Relaxed surfaces of SnLu7K3Li4O16 (R3m)

Miller indices refer to the conventional cell with roughly a = 6.7 Å, c = 34.5 Å. A slab's termination, or an adsorbate's site, needn't be the most stable one. Unless it was free, the lattice is the bulk crystal's, which may come from another functional.

A (0001) slab (6 K, 8 Li, 14 Lu, 32 O and 2 Sn atoms), relaxed in r2SCAN with the first 24 atoms held:
62
Lattice="6.6057 0 0 0 11.4413 0 0 0 27.1367" pbc="T T F"
O 0 0 12.144
O 3.303 5.721 12.144
O 3.303 0.008 12.165
O 1.658 2.856 12.165
O 4.948 2.856 12.165
O 0 5.728 12.165
O 1.645 8.577 12.165
O 4.961 8.577 12.165
Li 3.303 1.907 13.249
Li 0 7.628 13.249
Li 0 2.005 13.287
Li 1.567 4.718 13.287
Li 5.039 4.718 13.287
Li 3.303 7.725 13.287
Li 1.736 10.439 13.287
Li 4.87 10.439 13.287
O 3.303 1.907 15.074
O 0 2.039 15.129
O 1.537 4.701 15.129
O 5.068 4.701 15.129
O 0 7.628 15.074
O 3.303 7.759 15.129
O 1.765 10.422 15.129
O 4.84 10.422 15.129
K 5.137 3.063 8.064
K 5.022 8.287 8.056
K 3.083 11.439 8.08
O 3.343 1.881 9.78
O 6.575 1.922 9.848
O 3.354 7.653 9.841
O 4.903 10.461 9.769
O 4.962 4.745 9.858
O 1.65 4.751 9.877
O 6.569 7.649 9.857
O 1.675 10.512 9.864
Lu 1.66 6.674 10.793
Lu 4.964 0.947 10.94
Lu 1.628 0.979 10.92
Lu 0.024 3.836 10.911
Lu 3.289 3.829 10.899
Lu 0.01 9.545 10.892
Lu 3.292 9.515 10.942
Lu 4.953 6.641 10.952
Lu 4.954 6.678 16.03
Lu 4.959 0.98 16.141
Lu 3.323 3.788 16.171
Sn 6.598 3.8 16.241
Lu 1.649 6.695 16.213
Lu 0.026 9.536 16.192
Lu 1.66 0.948 16.287
Sn 3.298 9.542 16.261
O 6.572 11.426 17.243
O 1.587 2.937 17.299
O 5.032 2.917 17.273
O 3.306 5.722 17.304
O 1.737 8.614 17.283
O 4.891 8.605 17.347
O 3.343 11.35 17.308
O 6.589 5.656 17.351
K 1.644 4.608 19.062
K 4.861 6.692 19.056
K 5.014 10.73 19.067

A (11-20) slab (12 K, 16 Li, 28 Lu, 64 O and 4 Sn atoms), relaxed in r2SCAN with the first 46 atoms held:
124
Lattice="11.4413 0 0 3.8138 11.5767 0 0 0 28.8529" pbc="T T F"
Sn 11.441 0.152 12.775
O 1.86 1.139 12.775
O 7.628 1.109 12.775
K 5.726 3.181 12.775
O 1.939 5.247 12.775
O 7.628 5.198 12.775
Lu 3.814 6.331 12.775
Lu 9.548 6.294 12.775
O 11.441 7.545 12.775
O 5.728 7.566 12.775
Li 7.628 8.649 12.775
Li 13.446 8.688 12.775
O 7.628 10.474 12.775
O 13.48 10.53 12.775
Lu 9.535 11.525 12.775
Li 4.718 8.688 14.342
O 4.701 10.53 14.312
O 10.511 1.139 14.386
K 2.858 3.181 14.431
K 8.578 3.181 14.422
O 4.751 5.247 14.399
Lu 6.667 6.294 14.438
Lu 12.388 6.294 14.415
O 2.856 7.566 14.433
O 8.577 7.566 14.42
Lu 6.674 11.525 14.427
Lu 12.394 11.525 14.426
O 4.791 1.139 14.467
O 10.472 5.247 14.454
Li 10.439 8.688 14.511
O 10.422 10.53 14.54
Sn 5.721 0.152 16.078
O 1.907 1.109 16.078
O 7.58 1.139 16.078
K 11.447 3.181 16.078
O 1.907 5.198 16.078
O 7.659 5.247 16.078
Lu 3.827 6.294 16.078
Lu 9.534 6.331 16.078
O 5.721 7.545 16.078
O 11.449 7.566 16.078
Li 13.348 8.649 16.078
Li 7.725 8.688 16.078
O 7.759 10.53 16.078
O 13.348 10.474 16.078
Lu 3.815 11.525 16.078
O 4.887 5.568 7.803
Li 8.797 9.733 7.794
O 10.21 11.079 7.799
K 1.149 3.242 7.923
Lu 8.5 0.273 8.011
O 10.219 1.456 8.047
Lu 6.627 6.695 8.019
O 8.361 7.955 8.054
K 5.728 3.366 9.062
O 7.664 5.478 9.343
O 13.283 10.634 9.353
Lu 11.378 0.373 9.509
O 1.819 1.235 9.512
O 1.977 5.186 9.491
Lu 3.79 6.203 9.475
Lu 9.548 6.883 9.511
O 7.885 10.532 9.452
O 7.499 1.247 9.585
O 5.732 7.667 9.647
Sn 9.602 11.537 9.647
Li 7.465 8.785 9.725
O 11.423 7.815 9.818
Li 12.988 8.839 9.793
K 9.195 3.319 10.217
O 10.377 5.439 10.949
Lu 2.817 0.003 10.972
O 4.843 1.171 11.009
Lu 12.373 6.26 11.002
O 4.78 5.197 11.08
O 2.875 7.601 11.073
Li 4.63 8.73 11.063
O 10.552 10.499 11.113
O 4.642 10.617 11.143
Lu 8.622 0.095 11.221
O 10.506 1.222 11.245
K 2.346 3.198 11.158
Lu 6.683 6.3 11.168
O 8.517 7.66 11.21
Li 10.702 8.687 11.359
Li 4.981 8.687 17.493
Lu 2.901 0.095 17.632
O 4.786 1.222 17.608
O 2.797 7.66 17.642
K 8.067 3.198 17.695
Lu 12.403 6.3 17.685
O 4.831 10.499 17.74
O 10.363 10.617 17.71
O 10.564 1.171 17.844
O 10.5 5.197 17.773
O 8.596 7.601 17.78
Li 10.351 8.73 17.789
Lu 8.538 0.003 17.881
O 4.657 5.439 17.904
Lu 6.652 6.26 17.85
K 3.474 3.319 18.636
O 5.702 7.815 19.035
Li 7.267 8.839 19.06
Li 13.186 8.785 19.128
O 11.453 7.667 19.206
Sn 3.881 11.537 19.206
Lu 5.658 0.373 19.344
O 1.778 1.247 19.267
O 7.54 1.235 19.341
Lu 3.827 6.883 19.342
O 7.698 5.186 19.362
Lu 9.51 6.203 19.378
O 13.606 10.532 19.401
O 1.943 5.478 19.51
O 7.562 10.634 19.5
K 11.449 3.366 19.791
Lu 2.779 0.273 20.842
O 4.498 1.456 20.806
Lu 12.348 6.695 20.834
O 2.64 7.955 20.798
K 6.869 3.242 20.93
O 10.608 5.568 21.049
Li 14.518 9.733 21.059
O 4.489 11.079 21.054

A (0001) slab (3 K, 4 Li, 7 Lu, 16 O and 1 Sn atoms), relaxed in r2SCAN with the first 12 atoms held:
31
Lattice="6.6057 0 0 -3.3028 5.7207 0 0 0 25.1191" pbc="T T F"
Li 0 0 11.231
Li 3.303 0.098 11.27
Li 1.736 2.811 11.27
Li 4.87 2.811 11.27
O 0 0 13.056
O 3.303 0.132 13.112
O 1.765 2.795 13.112
O 4.84 2.795 13.112
Lu 0 1.908 14.107
Lu -1.651 4.767 14.107
Lu 1.651 4.767 14.107
Sn 3.303 1.907 14.31
O 0 0 8.126
O -1.638 2.868 8.095
O 1.638 2.868 8.095
O 0 5.705 8.095
Lu 3.303 1.907 8.907
Lu 0 1.912 8.977
Lu -1.647 4.765 8.977
Lu 1.647 4.765 8.977
O 1.662 0.96 10.336
O 4.943 0.96 10.336
O 3.303 3.801 10.336
O 0 3.814 10.386
O 1.686 0.974 15.382
O 4.919 0.974 15.382
O 0 3.814 15.377
O 3.303 3.774 15.382
K 0 1.919 17.222
K -1.641 4.761 17.222
K 1.641 4.761 17.222

A (10-14) slab (9 K, 12 Li, 21 Lu, 48 O and 3 Sn atoms), relaxed in r2SCAN with the first 31 atoms held:
93
Lattice="6.6057 0 0 0 13.8636 0 0 0 28.4823" pbc="T T F"
O 1.765 3.059 12.557
O 4.84 3.059 12.557
Sn 3.303 4.548 12.639
Lu 0 4.378 12.75
O 1.692 5.884 12.872
O 4.913 5.884 12.872
O 0 10.883 12.994
O 3.303 10.86 13.047
Lu 1.64 12.304 13.246
Lu 4.966 12.304 13.246
O 0 0.006 13.348
O 3.303 0.019 13.33
K 1.656 8.653 13.363
K 4.95 8.653 13.363
Li 1.736 1.512 13.556
Li 4.87 1.512 13.556
O 3.303 4.524 14.781
O 0 4.55 14.921
Lu 1.652 5.952 15.14
Lu 4.954 5.952 15.14
O 3.303 7.446 15.297
O 0 7.497 15.32
O 1.679 12.483 15.422
O 4.927 12.483 15.422
Lu 0 0.003 15.617
Lu 3.303 0.041 15.608
O 1.645 1.599 15.728
O 4.961 1.599 15.728
K 3.303 10.222 15.745
Li 3.303 3.005 15.822
Li 0 3.026 15.925
O 1.522 13.823 7.715
O 5.084 13.823 7.715
Lu 3.303 1.172 8.009
Sn 0 1.222 8.116
O 1.551 2.662 8.108
O 5.055 2.662 8.108
O 3.303 7.74 8.156
Li 1.54 12.03 8.199
Li 5.066 12.03 8.199
K 1.683 5.526 8.277
K 4.922 5.526 8.277
O 0 7.69 8.365
Lu 1.665 9.038 8.534
Lu 4.94 9.038 8.534
O 0 10.692 8.518
O 3.303 10.691 8.564
O 3.303 1.417 10.085
O 0 1.388 10.174
Lu 1.653 2.869 10.334
Lu 4.953 2.869 10.334
O 0 4.316 10.524
O 3.303 4.369 10.549
O 1.628 9.359 10.63
O 4.978 9.359 10.63
Lu 0 10.834 10.76
Lu 3.303 10.803 10.772
K 0 7.045 10.928
O 1.66 12.354 11.038
O 4.946 12.354 11.038
Li 3.303 13.747 11.13
Li 0 13.719 11.162
O 1.551 6.208 17.351
O 5.054 6.208 17.351
Sn 0 7.684 17.398
Lu 3.303 7.535 17.525
O 1.598 9.033 17.621
O 5.008 9.033 17.621
O 3.303 0.17 17.795
O 0 0.147 17.858
Lu 1.659 1.537 18.027
Lu 4.946 1.537 18.027
O 3.303 3.146 18.122
O 0 3.161 18.114
K 1.627 11.842 18.051
K 4.979 11.842 18.051
Li 1.602 4.612 18.245
Li 5.004 4.612 18.245
O 0 7.734 19.523
O 3.303 10.597 19.705
O 3.303 7.761 19.776
Lu 1.656 9.273 19.761
Lu 4.95 9.273 19.761
O 0 10.626 20.062
O 1.617 1.821 20.205
O 4.989 1.821 20.205
Li 0 6.047 20.163
Lu 3.303 3.215 20.255
Lu 0 3.262 20.251
O 1.664 4.72 20.283
O 4.942 4.72 20.283
Li 3.303 6.032 20.344
K 0 13.338 20.719

A (2 0 -2 11) slab (15 K, 20 Li, 35 Lu, 80 O and 5 Sn atoms), relaxed in r2SCAN with the first 62 atoms held:
155
Lattice="6.6057 0 0 -3.3028 31.242 0 0 0 25.5971" pbc="T T F"
Li 3.303 30.316 11.162
O 0 13.273 11.295
O 3.303 13.284 11.276
Li 1.736 14.793 11.271
Li 4.87 14.793 11.271
O -1.645 28.912 11.284
O 1.645 28.912 11.284
Li 0 30.353 11.261
O 0 10.268 11.402
Lu 1.64 11.711 11.434
Lu 4.966 11.711 11.434
O -1.679 25.921 11.437
O 1.679 25.921 11.437
Lu 0 27.318 11.419
Lu 3.303 27.355 11.404
O 3.303 10.254 11.458
Sn 3.303 3.953 12.02
O 1.692 5.309 12.046
O 4.913 5.309 12.046
O 3.303 17.958 12.02
K 1.656 8.12 12.108
K 4.95 8.12 12.108
O 3.303 20.924 12.084
O 0 20.978 12.098
K 3.303 23.736 12.102
O 1.765 2.469 12.166
O 4.84 2.469 12.166
Lu 0 3.802 12.156
O 0 18.005 12.155
Lu -1.652 19.424 12.157
Lu 1.652 19.424 12.157
Li 3.303 16.615 13.282
Li 1.736 1.093 13.39
Li 4.87 1.093 13.39
O 1.645 15.212 13.404
O 4.961 15.212 13.404
Li 0 16.652 13.38
O 0 30.825 13.395
O 3.303 30.815 13.415
Lu 0 13.617 13.538
Lu 3.303 13.654 13.523
O 3.303 27.81 13.522
O 1.679 12.221 13.557
O 4.927 12.221 13.557
O 0 27.795 13.578
Lu -1.663 29.252 13.553
Lu 1.663 29.252 13.553
O 3.303 4.257 14.14
Sn 0 21.495 14.139
O 3.303 7.223 14.203
O 0 7.277 14.218
K 3.303 10.035 14.221
O -1.611 22.851 14.166
O 1.611 22.851 14.166
K -1.647 25.662 14.228
K 1.647 25.662 14.228
O 0 4.304 14.275
Lu 1.652 5.723 14.276
Lu 4.954 5.723 14.276
O -1.537 20.011 14.286
O 1.537 20.011 14.286
Lu 3.303 21.343 14.275
K 0 3.121 6.958
K 1.659 18.907 7.137
O 1.518 1.318 7.802
O 5.088 1.318 7.802
O 3.35 14.23 7.784
O 0.087 17.029 7.827
O 3.274 17.146 7.934
O -1.761 29.841 7.937
O 1.761 29.842 7.938
Lu -1.628 15.57 7.975
Lu 0 31.086 7.999
O -0.017 14.214 8.064
Lu 1.666 15.462 8.081
Sn 3.303 31.093 8.127
Li 3.425 12.703 8.737
Li -0.013 12.676 8.927
Li -1.715 28.196 8.863
Li 1.713 28.203 8.87
O 1.649 11.214 9.226
O 4.942 11.234 9.22
O -0.006 23.967 9.221
O -0.004 26.937 9.218
O 3.3 26.915 9.175
O 1.648 8.275 9.428
O 4.944 8.28 9.425
Lu -0.004 9.711 9.364
Lu 3.293 9.721 9.389
Lu -1.647 25.299 9.407
Lu 1.637 25.311 9.399
K 3.297 6.171 9.47
O 3.292 23.944 9.46
K -0.007 6.138 9.739
K -1.671 21.781 9.793
O 0 3.443 9.916
Lu -0.007 17.605 9.939
Sn 3.318 17.638 9.927
O 1.722 19.049 9.894
O 3.303 0.527 9.969
Lu 1.662 1.987 9.964
Lu 4.944 1.987 9.964
O 3.303 3.545 9.997
O 4.866 16.182 10.045
O -1.718 19.03 9.957
K 1.541 21.896 9.996
O 0 0.516 10.067
O 1.762 16.19 10.106
Li 3.303 2.859 15.347
Li 0 2.82 15.368
Li -1.562 18.564 15.424
Li 1.561 18.563 15.425
O 1.648 1.524 15.474
O 4.959 1.523 15.474
O 0 17.034 15.535
O 3.303 17.023 15.501
O 0 13.987 15.695
O 3.303 13.977 15.694
Lu 1.655 15.452 15.739
Lu 4.951 15.452 15.74
O -1.612 29.728 15.679
O 1.613 29.728 15.679
Lu 0 31.106 15.725
Lu 3.303 31.02 15.77
O 3.303 24.677 16.041
Sn 0 7.915 16.12
O 0.001 21.821 16.225
Lu 3.303 7.753 16.286
O 1.587 9.167 16.299
O 5.019 9.167 16.298
K 1.588 11.956 16.324
K 5.018 11.956 16.324
Lu -1.657 23.377 16.263
Lu 1.657 23.377 16.264
O 0 24.75 16.348
O 1.531 6.433 16.447
O 5.075 6.433 16.447
O 3.303 21.879 16.463
K 0.002 27.58 16.621
Li 0 20.239 17.108
O 3.303 3.557 17.315
Li 1.549 4.737 17.3
Li 5.057 4.736 17.3
Li 3.303 20.276 17.286
O 0 3.523 17.39
O -1.643 18.983 17.394
O 1.642 18.983 17.394
Lu 1.652 1.983 17.563
Lu 4.953 1.983 17.563
Lu 3.303 17.511 17.598
O 0 0.663 17.734
O 3.303 0.668 17.738
Lu 0 17.489 17.654
O -1.658 16.133 17.759
O 1.658 16.133 17.759
